Relaxed surfaces of ZnInPS (R3m)

Miller indices refer to the conventional cell with roughly a = 4.1 Å, c = 19.7 Å. A slab's termination, or an adsorbate's site, needn't be the most stable one. Unless it was free, the lattice is the bulk crystal's, which may come from another functional.

A (11-20) slab (7 In, 7 P, 7 S and 7 Zn atoms), relaxed in r2SCAN+rVV10:
28
Lattice="6.8918 0 0 -2.3414 6.5519 0 0 0 26.3912" pbc="T T F"
P 2.265 0.643 6.767
S 4.554 4.163 7.362
In 2.387 2.977 7.515
Zn -2.04 6.447 7.746
In 3.358 0.044 8.983
P 0.937 4.106 9.156
S 5.746 0.899 9.295
Zn 5.639 3.318 9.255
P 2.2 0.805 11.114
In 2.176 3.301 11.189
S 4.562 4.168 11.249
Zn -0.013 0.045 11.256
In 3.368 0.046 13.196
S 5.767 0.896 13.196
Zn 5.66 3.325 13.196
P 0.961 4.106 13.196
Zn -0.013 0.045 15.135
S 4.562 4.168 15.142
In 2.176 3.301 15.202
P 2.2 0.805 15.277
S 5.746 0.899 17.096
Zn 5.639 3.318 17.137
P 0.937 4.106 17.235
In 3.358 0.044 17.408
Zn -2.04 6.447 18.645
In 2.387 2.977 18.876
S 4.554 4.163 19.03
P 2.265 0.643 19.624

A (01-18) slab (7 In, 7 P, 7 S and 7 Zn atoms), relaxed in r2SCAN+rVV10 with the first 12 atoms held:
28
Lattice="4.0171 0 0 0 11.3217 0 0 0 26.4425" pbc="T T F"
Zn 2.009 2.767 11.243
P 0 6.954 11.158
In 2.009 8.406 11.212
S 0 1.389 11.296
P 2.009 4.103 13.153
In 0 5.556 13.206
Zn 0 11.239 13.237
S 2.009 9.86 13.29
P 0 1.252 15.147
In 2.009 2.705 15.2
Zn 2.009 8.388 15.232
S 0 7.01 15.284
P 0 1.333 6.89
S 0 6.819 7.279
In 2.009 2.558 7.595
Zn 2.009 7.899 7.752
P 2.009 9.801 9.102
In 0 11.295 9.088
Zn 0 5.62 9.252
S 2.009 4.257 9.378
S 2.009 4.299 17.15
P 2.009 9.661 17.228
In 0 11.146 17.23
Zn 0 5.657 17.335
Zn 2.009 2.54 18.62
In 2.009 7.791 18.908
S 0 1.531 19.137
P 0 6.494 19.514

A (10-14) slab (10 In, 10 P, 10 S and 10 Zn atoms), relaxed in r2SCAN+rVV10 with the first 20 atoms held:
40
Lattice="7.9771 0 0 0 8.0341 0 0 0 28.5138" pbc="T T F"
S 2.086 0 11.378
S 2.086 4.017 11.378
P 5.938 0 11.476
P 5.938 4.017 11.476
Zn 4.042 0 12.831
Zn 4.042 4.017 12.831
In 0.022 0 12.853
In 0.022 4.017 12.853
S 4.109 2.009 14.208
S 4.109 6.026 14.208
P 7.961 2.009 14.306
P 7.961 6.026 14.306
In 2.045 2.009 15.683
Zn 6.065 2.009 15.661
In 2.045 6.026 15.683
Zn 6.065 6.026 15.661
S 6.132 0 17.039
S 6.132 4.017 17.039
P 2.007 0 17.136
P 2.007 4.017 17.136
In 3.8 4.017 8.119
P 3.865 1.67 8.396
P 3.865 6.364 8.396
Zn 0.202 0 8.563
S 0.123 2.129 8.701
S 0.123 5.905 8.701
Zn 2.149 2.009 10.017
In 5.843 2.008 9.982
Zn 2.149 6.025 10.017
In 5.843 6.026 9.982
Zn 0.076 0.109 18.401
Zn 0.076 3.909 18.401
In 4.058 0.085 18.604
In 4.058 3.932 18.604
S 0.346 6.026 19.702
S 7.841 2.009 19.805
Zn 2.017 2.009 20.142
P 4.231 2.009 20.244
P 3.772 6.026 20.156
In 6.105 6.026 20.334

A (1 1 -2 12) slab (9 In, 9 P, 9 S and 9 Zn atoms), relaxed in r2SCAN+rVV10 with the first 14 atoms held:
36
Lattice="6.9577 0 0 2.3192 10.3279 0 0 0 26.9313" pbc="T T F"
P 2.319 8.664 11.507
S 4.638 3.606 11.637
Zn 2.319 4.075 12.218
In 6.958 9.215 12.189
P 5.798 7.102 12.769
S 1.16 2.043 12.899
Zn 5.798 2.513 13.481
In 3.479 7.653 13.451
P 2.319 5.54 14.031
S 4.638 0.481 14.162
Zn 2.319 0.95 14.743
In 6.958 6.09 14.713
P 5.798 3.977 15.293
S 3.479 9.246 15.424
S 8.064 7.808 7.981
Zn 8.741 9.84 8.278
P 7.112 1.605 8.716
Zn 6.055 8.173 9.01
S 4.628 6.46 9.208
In 4.98 1.856 9.916
Zn 2.384 6.897 9.85
P 5.764 10.23 10.166
S 1.2 4.962 10.412
In 1.101 0.511 10.849
Zn 5.972 5.584 10.909
Zn 8.092 9.787 15.864
In 3.485 4.649 16.046
P 2.44 2.374 16.664
S 7.458 7.618 16.704
In 6.931 2.453 16.897
P 5.927 0.495 18.027
S 3.834 6.185 17.981
In 2.88 8.608 17.972
Zn 5.667 7.615 18.063
In 3.42 0.635 18.179
P 4.792 9.163 19.54

A (11-29) slab (7 In, 7 P, 7 S and 7 Zn atoms), relaxed in r2SCAN+rVV10 with the first 12 atoms held:
28
Lattice="6.9577 0 0 -1.1596 8.8558 0 0 0 25.3532" pbc="T T F"
In 1.16 0.98 10.824
S 4.638 4.205 11.077
Zn 2.319 4.753 11.586
P 5.798 7.827 11.699
In 3.479 8.469 12.296
S 1.16 2.839 12.549
Zn 5.798 3.386 13.058
P 2.319 6.46 13.171
In 0 7.103 13.767
S 4.638 1.472 14.021
Zn 2.319 2.02 14.53
P 5.798 5.094 14.643
S 4.626 6.519 8.244
Zn 5.309 8.58 8.3
P 0.226 1.826 8.534
Zn 2.621 7.027 9.255
In 5.031 2.23 9.648
S 1.188 5.33 9.615
P 3.484 0.331 10.121
Zn 5.989 6.029 10.168
In 3.448 5.746 15.345
S 1.592 0.015 15.511
P 2.464 3.548 16.315
In -0.044 3.662 16.42
Zn 6.72 0.235 16.781
In 4.004 1.38 16.78
S 3.711 7.73 16.912
P 6.045 2.041 18.066

A (1 1 -2 15) slab (20 In, 20 P, 20 S and 20 Zn atoms), relaxed in r2SCAN+rVV10 with the first 30 atoms held:
80
Lattice="12.0132 0 0 1.3432 13.8505 0 0 0 25.2415" pbc="T T F"
Zn 3.951 4.277 10.664
Zn 4.623 11.202 10.664
S 1.981 5.633 11.126
S 2.652 12.558 11.126
In 9.266 6.092 11.177
In 9.937 13.017 11.177
P 6.553 0.53 11.531
P 7.225 7.455 11.531
Zn 1.937 0.977 11.754
Zn 2.608 7.903 11.754
S 11.979 2.333 12.217
S 12.651 9.259 12.217
In 7.251 2.792 12.267
In 7.922 9.717 12.267
P 5.21 4.155 12.621
P 5.882 11.08 12.621
Zn 0.593 4.603 12.844
Zn 1.265 11.528 12.844
S 10.636 5.959 13.307
S 11.307 12.884 13.307
In 5.908 6.417 13.357
In 6.579 13.343 13.357
P 3.195 0.855 13.711
P 3.867 7.78 13.711
Zn 10.592 1.303 13.934
Zn 11.263 8.228 13.934
S 8.621 2.659 14.397
In 3.893 3.118 14.447
S 9.293 9.584 14.397
In 4.564 10.043 14.447
P 3.879 13.079 7.483
S 6.9 8.684 7.834
S 6.409 1.778 7.854
P 12.158 3.392 7.906
P 12.587 10.261 7.927
In 1.901 1.62 8.178
In 2.077 8.281 8.331
Zn 8.342 0.898 8.362
Zn 8.84 7.836 8.386
In 0.987 5.66 8.763
In 1.667 12.333 8.808
S 5.101 5.306 8.877
Zn 7.325 10.645 8.886
S 5.536 12.518 8.883
Zn 6.79 3.808 8.978
P 10.199 0.096 9.316
P 10.706 7.028 9.305
Zn 5.247 0.749 9.646
Zn 5.782 7.41 9.663
In 10.833 2.511 9.947
S 3.921 8.921 9.988
In 11.344 9.425 9.987
S 3.342 2.043 10.145
P 9.168 10.781 10.31
P 8.653 3.786 10.364
P 1.876 4.619 14.802
P 2.464 11.386 14.846
Zn 9.3 4.852 15.024
Zn 9.855 11.899 15.187
S 7.33 6.239 15.426
S 8.025 13.324 15.403
In 2.531 6.918 15.726
In 3.379 13.598 15.691
P 11.918 1.113 15.866
Zn 7.799 8.529 15.939
P 12.285 8.071 16.067
In 12.217 3.531 16.238
Zn 7.382 2.411 16.404
In 12.635 10.574 16.36
S 6.093 9.921 16.467
S 5.247 3.114 16.564
Zn 6.383 12.2 16.602
Zn 5.436 5.363 16.704
P 10.149 4.466 17.225
In 9.962 0.511 17.314
In 9.996 7.335 17.285
P 10.768 11.877 17.36
S 4.054 6.791 17.6
S 4.802 13.371 17.607
P 8.95 2.753 18.103

A (11-20) slab (10 In, 10 P, 10 S and 10 Zn atoms), relaxed in r2SCAN+rVV10 with the first 16 atoms held:
40
Lattice="6.8918 0 0 -2.3414 6.5519 0 0 0 32.4168" pbc="T T F"
S 5.794 0.839 13.196
Zn 5.717 3.275 13.196
P 1.019 4.059 13.196
In 1.064 6.538 13.196
P 2.19 0.783 15.204
In 2.235 3.262 15.204
S 4.623 4.115 15.204
Zn 4.546 6.55 15.204
S 5.794 0.839 17.213
Zn 5.717 3.275 17.213
P 1.019 4.059 17.213
In 1.064 6.538 17.213
P 2.19 0.783 19.221
In 2.235 3.262 19.221
S 4.623 4.115 19.221
Zn 4.546 6.55 19.221
P 2.301 0.586 6.762
S 4.59 4.105 7.374
In 2.422 2.919 7.513
Zn -2.002 6.39 7.75
In 1.054 6.541 8.979
P 0.975 4.049 9.155
S 5.783 0.84 9.299
Zn 5.678 3.259 9.264
P 2.24 0.747 11.109
In 2.218 3.242 11.184
S 4.604 4.113 11.264
Zn -2.313 6.542 11.26
S 5.774 0.837 21.153
Zn -1.142 3.267 21.157
In 1.048 6.518 21.233
P 1.069 4.023 21.308
S 4.612 4.116 23.118
Zn 4.508 6.535 23.153
P 2.146 0.773 23.262
In 2.224 3.265 23.438
Zn -0.831 3.114 24.667
In 1.252 6.195 24.903
S 5.761 0.829 25.042
P 1.13 3.862 25.655
